Relaxed structures from a DFT study of a (001) superlattice of rutile TiO2 and SiO2; 2 and 2 cation planes in turn, stress-free

They can include metastable forms, forms that only their symmetry keeps from distorting, and reference structures, such as a clean host or a free molecule. Many lattices were held, and may come from another functional. Learned potentials proposed many of the starting structures, and made any amorphous part.

A crystal, started in the rutile structure (TiSiO4), relaxed in PBEsol with the lattice free:
{"group": "P2_1", "cell": {"a": 4.371, "b": 4.372, "c": 5.693, "beta": 90.04}, "sites": [["O", "2a", 0.0489, 0.7044, 0.3907], ["O", "2a", 0.0628, 0.6899, 0.8518], ["O", "2a", 0.4375, 0.316, 0.8524], ["O", "2a", 0.4507, 0.3031, 0.3886], ["Si", "2a", 0.2543, 0.505, 0.6164], ["Ti", "2a", 0.2459, 0.5139, 0.1286]]}

A crystal, started in the rutile structure (TiSiO4), relaxed in r2SCAN+rVV10 with the lattice free:
{"group": "P-42_1m", "cell": {"a": 4.359, "c": 5.686}, "sites": [["O", "4e", 0.1871, 0.6871, 0.8516], ["O", "4e", 0.2012, 0.7012, 0.3905], ["Si", "2c", 0, 0.5, 0.6164], ["Ti", "2c", 0, 0.5, 0.1292]]}

A crystal, started in the rutile structure (TiSiO4), relaxed in LDA with the lattice free:
{"group": "P-42_1m", "cell": {"a": 4.336, "c": 5.659}, "sites": [["O", "4e", 0.1876, 0.6876, 0.8521], ["O", "4e", 0.2015, 0.7015, 0.3892], ["Si", "2c", 0, 0.5, 0.616], ["Ti", "2c", 0, 0.5, 0.1278]]}
